Relaxed structures from a DFT study of CH2C(CH)O adsorbed on Ir(111)

They can include metastable forms and reference structures, such as a clean host or a free molecule. Learned potentials proposed many of the starting structures, and made any amorphous part.

A slab (C3H3Ir96O), relaxed in rev-vdW-DF2 with the first 64 atoms held:
103
Lattice="10.9144 0 0 -5.4572 9.4522 0 0 0 30" pbc="T T F"
Ir 1.364 0.788 6
Ir 4.093 0.788 6
Ir 6.822 0.788 6
Ir 9.55 0.788 6
Ir 0 3.151 6
Ir 2.729 3.151 6
Ir 5.457 3.151 6
Ir 8.186 3.151 6
Ir -1.364 5.514 6
Ir 1.364 5.514 6
Ir 4.093 5.514 6
Ir 6.822 5.514 6
Ir -2.729 7.877 6
Ir 0 7.877 6
Ir 2.729 7.877 6
Ir 5.457 7.877 6
Ir 0 0 8.228
Ir 2.729 0 8.228
Ir 5.457 0 8.228
Ir 8.186 0 8.228
Ir -1.364 2.363 8.228
Ir 1.364 2.363 8.228
Ir 4.093 2.363 8.228
Ir 6.822 2.363 8.228
Ir -2.729 4.726 8.228
Ir 0 4.726 8.228
Ir 2.729 4.726 8.228
Ir 5.457 4.726 8.228
Ir -4.093 7.089 8.228
Ir -1.364 7.089 8.228
Ir 1.364 7.089 8.228
Ir 4.093 7.089 8.228
Ir 0 1.575 10.456
Ir 2.729 1.575 10.456
Ir 5.457 1.575 10.456
Ir 8.186 1.575 10.456
Ir -1.364 3.938 10.456
Ir 1.364 3.938 10.456
Ir 4.093 3.938 10.456
Ir 6.822 3.938 10.456
Ir -2.729 6.301 10.456
Ir 0 6.301 10.456
Ir 2.729 6.301 10.456
Ir 5.457 6.301 10.456
Ir -4.093 8.665 10.456
Ir -1.364 8.665 10.456
Ir 1.364 8.665 10.456
Ir 4.093 8.665 10.456
Ir 1.364 0.788 12.684
Ir 4.093 0.788 12.684
Ir 6.822 0.788 12.684
Ir 9.55 0.788 12.684
Ir 0 3.151 12.684
Ir 2.729 3.151 12.684
Ir 5.457 3.151 12.684
Ir 8.186 3.151 12.684
Ir -1.364 5.514 12.684
Ir 1.364 5.514 12.684
Ir 4.093 5.514 12.684
Ir 6.822 5.514 12.684
Ir -2.729 7.877 12.684
Ir 0 7.877 12.684
Ir 2.729 7.877 12.684
Ir 5.457 7.877 12.684
Ir 5.468 0.015 14.912
Ir 8.19 0.016 14.91
Ir 1.367 2.352 14.909
Ir 4.103 2.363 14.895
Ir 6.827 2.366 14.929
Ir 9.546 2.358 14.891
Ir -0.003 4.711 14.897
Ir 2.739 4.713 14.902
Ir 5.469 4.712 14.914
Ir 8.18 4.709 14.919
Ir -4.088 7.079 14.893
Ir -1.361 7.081 14.9
Ir 1.368 7.092 14.9
Ir 4.097 7.082 14.906
Ir -2.719 9.449 14.896
Ir 5.458 9.449 14.897
Ir -0.004 1.562 17.08
Ir 2.754 1.554 17.077
Ir -1.333 3.919 17.071
Ir 1.378 3.922 17.082
Ir 4.092 3.92 17.077
Ir -2.708 6.311 17.075
Ir 0.01 6.272 17.079
Ir 2.743 6.271 17.081
Ir 5.463 6.311 17.074
Ir -1.366 8.643 17.083
Ir 1.377 8.59 17.058
Ir 4.119 8.641 17.084
Ir -4.08 8.658 17.079
Ir 5.471 1.547 17.175
Ir 8.198 1.548 17.191
Ir 6.832 3.978 17.178
C 6.849 1.308 18.747
H 6.843 0.342 19.29
C 6.896 3.84 19.276
H 7.916 4.092 19.616
C 6.606 2.427 19.727
H 6.197 4.534 19.762
O 6.187 2.183 20.844

A slab (C3H3Ir96O), relaxed in rev-vdW-DF2 with the first 64 atoms held:
103
Lattice="10.9144 0 0 -5.4572 9.4522 0 0 0 30" pbc="T T F"
Ir 1.364 0.788 6
Ir 4.093 0.788 6
Ir 6.822 0.788 6
Ir 9.55 0.788 6
Ir 0 3.151 6
Ir 2.729 3.151 6
Ir 5.457 3.151 6
Ir 8.186 3.151 6
Ir -1.364 5.514 6
Ir 1.364 5.514 6
Ir 4.093 5.514 6
Ir 6.822 5.514 6
Ir -2.729 7.877 6
Ir 0 7.877 6
Ir 2.729 7.877 6
Ir 5.457 7.877 6
Ir 0 0 8.228
Ir 2.729 0 8.228
Ir 5.457 0 8.228
Ir 8.186 0 8.228
Ir -1.364 2.363 8.228
Ir 1.364 2.363 8.228
Ir 4.093 2.363 8.228
Ir 6.822 2.363 8.228
Ir -2.729 4.726 8.228
Ir 0 4.726 8.228
Ir 2.729 4.726 8.228
Ir 5.457 4.726 8.228
Ir -4.093 7.089 8.228
Ir -1.364 7.089 8.228
Ir 1.364 7.089 8.228
Ir 4.093 7.089 8.228
Ir 0 1.575 10.456
Ir 2.729 1.575 10.456
Ir 5.457 1.575 10.456
Ir 8.186 1.575 10.456
Ir -1.364 3.938 10.456
Ir 1.364 3.938 10.456
Ir 4.093 3.938 10.456
Ir 6.822 3.938 10.456
Ir -2.729 6.301 10.456
Ir 0 6.301 10.456
Ir 2.729 6.301 10.456
Ir 5.457 6.301 10.456
Ir -4.093 8.665 10.456
Ir -1.364 8.665 10.456
Ir 1.364 8.665 10.456
Ir 4.093 8.665 10.456
Ir 1.364 0.788 12.684
Ir 4.093 0.788 12.684
Ir 6.822 0.788 12.684
Ir 9.55 0.788 12.684
Ir 0 3.151 12.684
Ir 2.729 3.151 12.684
Ir 5.457 3.151 12.684
Ir 8.186 3.151 12.684
Ir -1.364 5.514 12.684
Ir 1.364 5.514 12.684
Ir 4.093 5.514 12.684
Ir 6.822 5.514 12.684
Ir -2.729 7.877 12.684
Ir 0 7.877 12.684
Ir 2.729 7.877 12.684
Ir 5.457 7.877 12.684
Ir 0.018 0.018 14.927
Ir 2.737 0.019 14.923
Ir 4.071 2.341 14.928
Ir -1.334 2.35 14.929
Ir 1.371 2.365 14.917
Ir 6.824 2.356 14.899
Ir -2.713 4.713 14.893
Ir 0.006 4.719 14.891
Ir 2.727 4.706 14.907
Ir 5.452 4.707 14.899
Ir -4.08 7.09 14.886
Ir -1.355 7.089 14.905
Ir 1.376 7.082 14.892
Ir 4.103 7.083 14.894
Ir 0.002 9.449 14.892
Ir 2.739 9.447 14.891
Ir -0.021 1.545 17.137
Ir 5.519 1.555 17.083
Ir 8.189 1.557 17.076
Ir -1.357 3.946 17.071
Ir 4.157 3.949 17.074
Ir 6.851 3.931 17.076
Ir -2.711 6.28 17.077
Ir 0.027 6.29 17.073
Ir 2.756 6.321 17.078
Ir 5.481 6.282 17.076
Ir -4.08 8.597 17.054
Ir -1.322 8.629 17.076
Ir 4.1 8.635 17.075
Ir 1.387 8.651 17.081
Ir 1.365 4 17.154
Ir 2.81 1.498 17.359
C 2.195 3.179 18.754
O 0.415 1.544 19.15
C 1.697 1.871 19.21
H 2.968 3.653 19.382
C 2.731 0.915 19.497
H -3.032 9.344 19.725
H 3.657 1.254 19.967

A slab (C3H3Ir96O), relaxed in rev-vdW-DF2 with the first 64 atoms held:
103
Lattice="10.9144 0 0 -5.4572 9.4522 0 0 0 30" pbc="T T F"
Ir 1.364 0.788 6
Ir 4.093 0.788 6
Ir 6.822 0.788 6
Ir 9.55 0.788 6
Ir 0 3.151 6
Ir 2.729 3.151 6
Ir 5.457 3.151 6
Ir 8.186 3.151 6
Ir -1.364 5.514 6
Ir 1.364 5.514 6
Ir 4.093 5.514 6
Ir 6.822 5.514 6
Ir -2.729 7.877 6
Ir 0 7.877 6
Ir 2.729 7.877 6
Ir 5.457 7.877 6
Ir 0 0 8.228
Ir 2.729 0 8.228
Ir 5.457 0 8.228
Ir 8.186 0 8.228
Ir -1.364 2.363 8.228
Ir 1.364 2.363 8.228
Ir 4.093 2.363 8.228
Ir 6.822 2.363 8.228
Ir -2.729 4.726 8.228
Ir 0 4.726 8.228
Ir 2.729 4.726 8.228
Ir 5.457 4.726 8.228
Ir -4.093 7.089 8.228
Ir -1.364 7.089 8.228
Ir 1.364 7.089 8.228
Ir 4.093 7.089 8.228
Ir 0 1.575 10.456
Ir 2.729 1.575 10.456
Ir 5.457 1.575 10.456
Ir 8.186 1.575 10.456
Ir -1.364 3.938 10.456
Ir 1.364 3.938 10.456
Ir 4.093 3.938 10.456
Ir 6.822 3.938 10.456
Ir -2.729 6.301 10.456
Ir 0 6.301 10.456
Ir 2.729 6.301 10.456
Ir 5.457 6.301 10.456
Ir -4.093 8.665 10.456
Ir -1.364 8.665 10.456
Ir 1.364 8.665 10.456
Ir 4.093 8.665 10.456
Ir 1.364 0.788 12.684
Ir 4.093 0.788 12.684
Ir 6.822 0.788 12.684
Ir 9.55 0.788 12.684
Ir 0 3.151 12.684
Ir 2.729 3.151 12.684
Ir 5.457 3.151 12.684
Ir 8.186 3.151 12.684
Ir -1.364 5.514 12.684
Ir 1.364 5.514 12.684
Ir 4.093 5.514 12.684
Ir 6.822 5.514 12.684
Ir -2.729 7.877 12.684
Ir 0 7.877 12.684
Ir 2.729 7.877 12.684
Ir 5.457 7.877 12.684
Ir -1.357 2.356 14.896
Ir 1.373 2.364 14.9
Ir 4.105 2.373 14.897
Ir 6.832 2.366 14.909
Ir -2.726 4.727 14.896
Ir 0.011 4.727 14.892
Ir 2.741 4.74 14.919
Ir 5.46 4.732 14.891
Ir -1.356 7.089 14.906
Ir 1.383 7.085 14.914
Ir 4.094 7.083 14.929
Ir 6.81 7.077 14.91
Ir -2.729 9.448 14.9
Ir 0.017 9.449 14.902
Ir 2.734 9.443 14.895
Ir 5.45 9.435 14.911
Ir 0.018 1.587 17.083
Ir 2.76 1.581 17.079
Ir 5.479 1.571 17.082
Ir 8.217 1.563 17.077
Ir -1.352 3.93 17.079
Ir 1.367 3.915 17.075
Ir 4.125 3.921 17.071
Ir 6.832 3.948 17.08
Ir -2.695 6.291 17.084
Ir -0.005 6.291 17.074
Ir -4.021 8.691 17.058
Ir -1.331 8.667 17.081
Ir 1.38 8.675 17.077
Ir 2.7 6.273 17.178
Ir 5.487 6.304 17.191
Ir 4.125 8.666 17.176
C 5.019 7.593 18.747
C 2.852 6.284 19.275
H 5.853 8.08 19.29
H 3.137 5.273 19.615
C 3.935 7.235 19.731
H 1.902 6.547 19.761
O 3.947 7.704 20.854

A slab (C3H3Ir96O), relaxed in rev-vdW-DF2 with the first 64 atoms held:
103
Lattice="10.9144 0 0 -5.4572 9.4522 0 0 0 30" pbc="T T F"
Ir 1.364 0.788 6
Ir 4.093 0.788 6
Ir 6.822 0.788 6
Ir 9.55 0.788 6
Ir 0 3.151 6
Ir 2.729 3.151 6
Ir 5.457 3.151 6
Ir 8.186 3.151 6
Ir -1.364 5.514 6
Ir 1.364 5.514 6
Ir 4.093 5.514 6
Ir 6.822 5.514 6
Ir -2.729 7.877 6
Ir 0 7.877 6
Ir 2.729 7.877 6
Ir 5.457 7.877 6
Ir 0 0 8.228
Ir 2.729 0 8.228
Ir 5.457 0 8.228
Ir 8.186 0 8.228
Ir -1.364 2.363 8.228
Ir 1.364 2.363 8.228
Ir 4.093 2.363 8.228
Ir 6.822 2.363 8.228
Ir -2.729 4.726 8.228
Ir 0 4.726 8.228
Ir 2.729 4.726 8.228
Ir 5.457 4.726 8.228
Ir -4.093 7.089 8.228
Ir -1.364 7.089 8.228
Ir 1.364 7.089 8.228
Ir 4.093 7.089 8.228
Ir 0 1.575 10.456
Ir 2.729 1.575 10.456
Ir 5.457 1.575 10.456
Ir 8.186 1.575 10.456
Ir -1.364 3.938 10.456
Ir 1.364 3.938 10.456
Ir 4.093 3.938 10.456
Ir 6.822 3.938 10.456
Ir -2.729 6.301 10.456
Ir 0 6.301 10.456
Ir 2.729 6.301 10.456
Ir 5.457 6.301 10.456
Ir -4.093 8.665 10.456
Ir -1.364 8.665 10.456
Ir 1.364 8.665 10.456
Ir 4.093 8.665 10.456
Ir 1.364 0.788 12.684
Ir 4.093 0.788 12.684
Ir 6.822 0.788 12.684
Ir 9.55 0.788 12.684
Ir 0 3.151 12.684
Ir 2.729 3.151 12.684
Ir 5.457 3.151 12.684
Ir 8.186 3.151 12.684
Ir -1.364 5.514 12.684
Ir 1.364 5.514 12.684
Ir 4.093 5.514 12.684
Ir 6.822 5.514 12.684
Ir -2.729 7.877 12.684
Ir 0 7.877 12.684
Ir 2.729 7.877 12.684
Ir 5.457 7.877 12.684
Ir -1.352 2.372 14.906
Ir 1.367 2.372 14.902
Ir 4.095 2.362 14.897
Ir 6.831 2.362 14.897
Ir -2.718 4.723 14.895
Ir 0.004 4.722 14.929
Ir 2.723 4.718 14.896
Ir 5.459 4.715 14.91
Ir -4.083 7.076 14.897
Ir -1.345 7.071 14.931
Ir 1.353 7.069 14.933
Ir 4.09 7.074 14.894
Ir -5.454 9.45 14.889
Ir -2.726 9.447 14.901
Ir 0.005 9.448 14.894
Ir 2.734 9.446 14.896
Ir 0.014 1.502 17.05
Ir 2.746 1.561 17.085
Ir 5.471 1.571 17.081
Ir 8.19 1.562 17.083
Ir 4.089 3.925 17.083
Ir 6.851 3.92 17.08
Ir -2.746 6.286 17.076
Ir 0.006 6.349 17.146
Ir 2.77 6.287 17.074
Ir 5.468 6.288 17.083
Ir -4.082 8.638 17.077
Ir 4.104 8.639 17.077
Ir -1.365 8.688 17.072
Ir 1.391 8.684 17.074
Ir -1.349 3.908 17.194
Ir 1.377 3.905 17.195
C 0.018 3.867 18.794
O 0.015 6.257 19.136
H 0.017 2.93 19.372
C 0.013 5.037 19.68
C 0.008 4.913 21.038
H 0.006 3.929 21.501
H 0.005 5.798 21.673

A slab (C3H3Ir96O), relaxed in rev-vdW-DF2 with the first 64 atoms held:
103
Lattice="10.9144 0 0 -5.4572 9.4522 0 0 0 30" pbc="T T F"
Ir 1.364 0.788 6
Ir 4.093 0.788 6
Ir 6.822 0.788 6
Ir 9.55 0.788 6
Ir 0 3.151 6
Ir 2.729 3.151 6
Ir 5.457 3.151 6
Ir 8.186 3.151 6
Ir -1.364 5.514 6
Ir 1.364 5.514 6
Ir 4.093 5.514 6
Ir 6.822 5.514 6
Ir -2.729 7.877 6
Ir 0 7.877 6
Ir 2.729 7.877 6
Ir 5.457 7.877 6
Ir 0 0 8.228
Ir 2.729 0 8.228
Ir 5.457 0 8.228
Ir 8.186 0 8.228
Ir -1.364 2.363 8.228
Ir 1.364 2.363 8.228
Ir 4.093 2.363 8.228
Ir 6.822 2.363 8.228
Ir -2.729 4.726 8.228
Ir 0 4.726 8.228
Ir 2.729 4.726 8.228
Ir 5.457 4.726 8.228
Ir -4.093 7.089 8.228
Ir -1.364 7.089 8.228
Ir 1.364 7.089 8.228
Ir 4.093 7.089 8.228
Ir 0 1.575 10.456
Ir 2.729 1.575 10.456
Ir 5.457 1.575 10.456
Ir 8.186 1.575 10.456
Ir -1.364 3.938 10.456
Ir 1.364 3.938 10.456
Ir 4.093 3.938 10.456
Ir 6.822 3.938 10.456
Ir -2.729 6.301 10.456
Ir 0 6.301 10.456
Ir 2.729 6.301 10.456
Ir 5.457 6.301 10.456
Ir -4.093 8.665 10.456
Ir -1.364 8.665 10.456
Ir 1.364 8.665 10.456
Ir 4.093 8.665 10.456
Ir 1.364 0.788 12.684
Ir 4.093 0.788 12.684
Ir 6.822 0.788 12.684
Ir 9.55 0.788 12.684
Ir 0 3.151 12.684
Ir 2.729 3.151 12.684
Ir 5.457 3.151 12.684
Ir 8.186 3.151 12.684
Ir -1.364 5.514 12.684
Ir 1.364 5.514 12.684
Ir 4.093 5.514 12.684
Ir 6.822 5.514 12.684
Ir -2.729 7.877 12.684
Ir 0 7.877 12.684
Ir 2.729 7.877 12.684
Ir 5.457 7.877 12.684
Ir 10.902 0.003 14.898
Ir -1.349 2.398 14.939
Ir 1.364 2.352 14.871
Ir 4.1 2.364 14.892
Ir 6.835 2.37 14.896
Ir -2.685 4.721 14.939
Ir 0.024 4.727 14.914
Ir 2.73 4.732 14.902
Ir 5.464 4.732 14.902
Ir -1.36 7.084 14.904
Ir 1.36 7.072 14.931
Ir 4.076 7.076 14.906
Ir 6.816 7.086 14.894
Ir 0.006 9.449 14.892
Ir -2.732 9.451 14.892
Ir 2.733 9.45 14.897
Ir 0.024 1.562 17.07
Ir 2.739 1.567 17.064
Ir 5.483 1.578 17.076
Ir 8.203 1.58 17.083
Ir 1.485 3.869 17.091
Ir 4.168 3.918 17.077
Ir 6.842 3.937 17.089
Ir -2.781 6.33 17.063
Ir 5.445 6.301 17.081
Ir 4.084 8.643 17.082
Ir -4.103 8.669 17.076
Ir -1.396 8.72 17.065
Ir 1.4 8.712 17.075
Ir -1.317 3.954 17.192
Ir -0.062 6.45 17.176
Ir 2.673 6.261 17.261
C 1.624 5.044 18.737
O -0.725 4.388 19.128
C 0.193 5.378 19.063
C -0.199 6.714 19.364
H 2.297 4.775 19.565
H -1.216 6.877 19.726
H 0.556 7.426 19.703
